Relaxed point defects in Mg2SbBr4 (R-3m)

Each is one defect in a periodic cell, named by the atoms that it adds and removes. Nearby atoms may have rearranged, and its site needn't be the most stable one. Unless it was free, the lattice is the bulk crystal's, which may come from another functional.

Sb in place of one Br atom (Br63Mg32Sb17, charge -1, atomic moments summing to 0.4 μB), relaxed in r2SCAN+rVV10:
112
Lattice="1.943 -10.0963 0 9.7151 3.3654 0 -1.943 -5.609 30.3381" pbc="T T T"
Br 3.889 -8.969 1.658
Br 1.906 -5.627 1.696
Br 5.885 -5.643 1.722
Br 9.715 -5.617 1.678
Br 7.768 -2.251 1.658
Br 3.882 -2.204 1.697
Br 5.835 1.125 1.678
Br 9.713 1.122 1.651
Mg 1.949 -10.094 3.109
Mg 3.888 -6.733 3.104
Mg 1.94 -3.365 3.105
Mg 5.831 -3.369 3.105
Mg 9.708 -3.37 3.134
Mg 3.885 0.007 3.135
Mg 7.772 -0.008 3.109
Mg 7.786 -6.74 3.158
Br 1.952 -7.862 4.623
Br 5.821 -7.87 4.641
Br 9.727 -7.86 4.624
Br 3.885 -4.488 4.607
Br 7.783 -4.474 4.641
Br 1.928 -1.123 4.622
Br 5.841 -1.126 4.623
Br 9.708 -1.11 4.621
Br 3.884 -8.975 7.857
Br 7.772 -8.974 7.856
Br 1.942 -5.609 7.854
Br 5.828 -5.609 7.854
Br 9.715 -5.609 7.856
Br -0.001 -2.243 7.857
Br 3.885 -2.243 7.854
Br 7.772 -2.242 7.857
Mg 1.942 -10.096 9.318
Mg 5.828 -10.096 9.316
Mg 3.885 -6.731 9.315
Mg 7.771 -6.73 9.316
Mg 1.943 -3.365 9.316
Mg 5.828 -3.365 9.315
Mg 9.715 -3.365 9.316
Mg 7.772 0 9.318
Br 1.942 -7.852 10.8
Br 5.828 -7.852 10.799
Br 9.714 -7.852 10.801
Br 0 -4.487 10.801
Br 3.886 -4.487 10.799
Br 7.771 -4.487 10.8
Br 1.943 -1.122 10.801
Br 5.828 -1.122 10.8
Sb 1.943 -12.339 14.321
Sb 3.885 -8.974 14.321
Sb 7.772 -8.974 14.32
Sb 1.943 -5.608 14.321
Sb 5.828 -5.609 14.32
Sb 9.715 -5.608 14.321
Sb 3.886 -2.243 14.32
Sb 7.772 -2.243 14.321
Sb 1.945 -10.096 16.037
Sb 5.831 -10.096 16.037
Sb 0.002 -6.731 16.038
Sb 3.887 -6.731 16.038
Sb 7.774 -6.731 16.037
Sb 1.945 -3.364 16.037
Sb 5.831 -3.365 16.036
Sb 7.774 0.001 16.037
Br 3.885 -11.215 19.539
Br 7.768 -11.216 19.531
Br 1.943 -7.851 19.537
Br 5.828 -7.855 19.53
Br 9.716 -7.85 19.537
Br 0.003 -4.482 19.53
Br 3.884 -4.48 19.531
Br 7.774 -4.486 19.527
Mg 1.943 -12.338 21.039
Mg -0.001 -8.972 21.036
Mg 3.886 -8.972 21.038
Mg 7.771 -8.973 21.034
Mg 1.943 -5.605 21.034
Mg 5.829 -5.606 21.023
Mg 3.885 -2.241 21.039
Mg 7.772 -2.242 21.023
Br 1.942 -10.093 22.483
Br 5.83 -10.092 22.482
Br 9.714 -10.102 22.471
Br -0.005 -6.724 22.472
Br 3.893 -6.723 22.471
Br 7.765 -6.726 22.473
Br 1.942 -3.364 22.482
Br 5.833 -3.365 22.472
Br -0.099 -11.289 25.603
Br 1.959 -7.725 25.604
Br 3.877 -11.208 25.73
Br 7.758 -11.249 25.684
Br 5.788 -7.861 25.737
Br 3.909 -4.454 25.684
Br 7.82 -4.51 25.716
Br -0.01 -4.44 25.737
Mg 5.801 -12.319 27.194
Mg 0.193 -9.082 27.163
Mg 7.761 -8.993 27.189
Mg 1.958 -5.583 27.19
Mg 5.866 -5.6 27.182
Mg 7.786 -2.273 27.182
Mg 1.826 -12.275 27.279
Mg 3.774 -8.9 27.279
Br 0.024 -6.724 28.645
Br 7.782 -6.749 28.645
Br -0.088 -13.574 28.677
Br 3.929 -13.498 28.675
Br 5.886 -10.108 28.675
Br 3.944 -6.593 28.677
Br 5.847 -3.372 28.655
Sb 2.031 -10.146 29.058

Br in place of one Mg atom (Br65Mg31Sb16, charge -1), loosely relaxed in r2SCAN+rVV10:
112
Lattice="1.943 -10.0963 0 9.7151 3.3654 0 -1.943 -5.609 30.3381" pbc="T T T"
Br 3.896 -8.967 1.601
Br 1.948 -5.567 1.573
Br 5.832 -5.581 1.582
Br 9.719 -5.597 1.588
Br 3.879 -2.22 1.616
Br 7.757 -2.211 1.59
Br 5.837 1.131 1.612
Br 9.714 1.143 1.621
Mg 1.947 -10.078 3.115
Mg 3.896 -6.698 3.065
Mg 7.785 -6.709 3.089
Mg 1.939 -3.351 3.124
Mg 5.82 -3.339 3.101
Mg 9.709 -3.333 3.058
Mg 3.889 0.017 3.123
Mg 7.774 0.018 3.13
Br 1.946 -7.794 4.489
Br 5.849 -7.81 4.53
Br 7.76 -4.454 4.52
Br 9.714 -1.131 4.546
Br 9.718 -7.824 4.574
Br 3.89 -4.477 4.56
Br 1.942 -1.102 4.577
Br 5.83 -1.105 4.579
Br 1.939 -9.284 7.716
Br 4.417 -8.963 7.71
Br 9.16 -5.561 7.745
Br 0.002 -2.632 7.807
Br 3.943 -2.335 7.935
Br 7.768 -9.067 7.992
Br 1.972 -5.679 7.975
Br 5.788 -5.669 8.044
Br 7.74 -2.306 8.022
Mg 1.887 -3.334 9.402
Mg 7.865 0.04 9.446
Mg 5.83 -3.422 9.488
Mg 9.73 -3.381 9.519
Mg 5.861 -10.281 9.554
Mg 7.735 -6.89 9.595
Mg 3.812 -6.77 9.551
Br 1.975 -1.186 10.845
Br 9.68 -7.899 10.877
Br 1.906 -7.798 10.942
Br 3.882 -4.493 10.935
Br 5.76 -7.944 10.969
Br 7.764 -4.558 10.958
Br 0.001 -4.514 10.955
Br 5.882 -1.195 10.956
Sb 1.948 -12.361 14.271
Sb 3.884 -8.988 14.277
Sb 7.756 -8.987 14.308
Sb 1.945 -5.603 14.303
Sb 5.82 -5.6 14.341
Sb 9.711 -5.628 14.26
Sb 3.884 -2.259 14.349
Sb 7.748 -2.261 14.327
Sb 1.937 -10.111 15.978
Sb 5.812 -10.087 16.03
Sb 0.006 -6.761 15.994
Sb 3.871 -6.76 16.014
Sb 7.792 -6.733 16.01
Sb 1.916 -3.374 16.035
Sb 7.781 0.007 16.007
Sb 5.828 -3.37 16.072
Br 3.889 -11.214 19.534
Br 7.776 -11.212 19.536
Br 1.947 -7.851 19.535
Br 5.835 -7.846 19.535
Br 9.721 -7.849 19.535
Br 0.002 -4.488 19.535
Br 3.888 -4.486 19.536
Br 7.779 -4.485 19.538
Mg 1.947 -12.337 20.984
Mg 0.006 -8.972 20.987
Mg 3.89 -8.97 20.984
Mg 7.777 -8.969 20.986
Mg 1.946 -5.608 20.985
Mg 5.834 -5.605 20.986
Mg 3.889 -2.239 20.983
Mg 7.776 -2.241 20.987
Br 1.949 -10.093 22.473
Br 5.833 -10.092 22.471
Br 9.72 -10.093 22.473
Br 0.005 -6.728 22.475
Br 3.89 -6.727 22.473
Br 7.777 -6.727 22.474
Br 1.947 -3.362 22.471
Br 5.832 -3.361 22.472
Br 0.003 -11.212 25.73
Br 3.889 -11.213 25.73
Br 7.775 -11.212 25.731
Br 1.945 -7.846 25.73
Br 5.832 -7.846 25.73
Br 0.003 -4.481 25.731
Br 3.889 -4.481 25.73
Br 7.774 -4.481 25.73
Mg 1.947 -12.334 27.208
Mg 5.832 -12.334 27.208
Mg 0.003 -8.968 27.208
Mg 3.889 -8.968 27.207
Mg 7.776 -8.968 27.208
Mg 1.946 -5.603 27.208
Mg 5.831 -5.603 27.208
Mg 7.775 -2.238 27.209
Br 0.004 -13.456 28.677
Br 3.891 -13.456 28.678
Br 1.948 -10.089 28.675
Br 5.834 -10.09 28.676
Br 0.003 -6.726 28.678
Br 3.889 -6.725 28.677
Br 7.775 -6.724 28.676
Br 5.833 -3.361 28.678
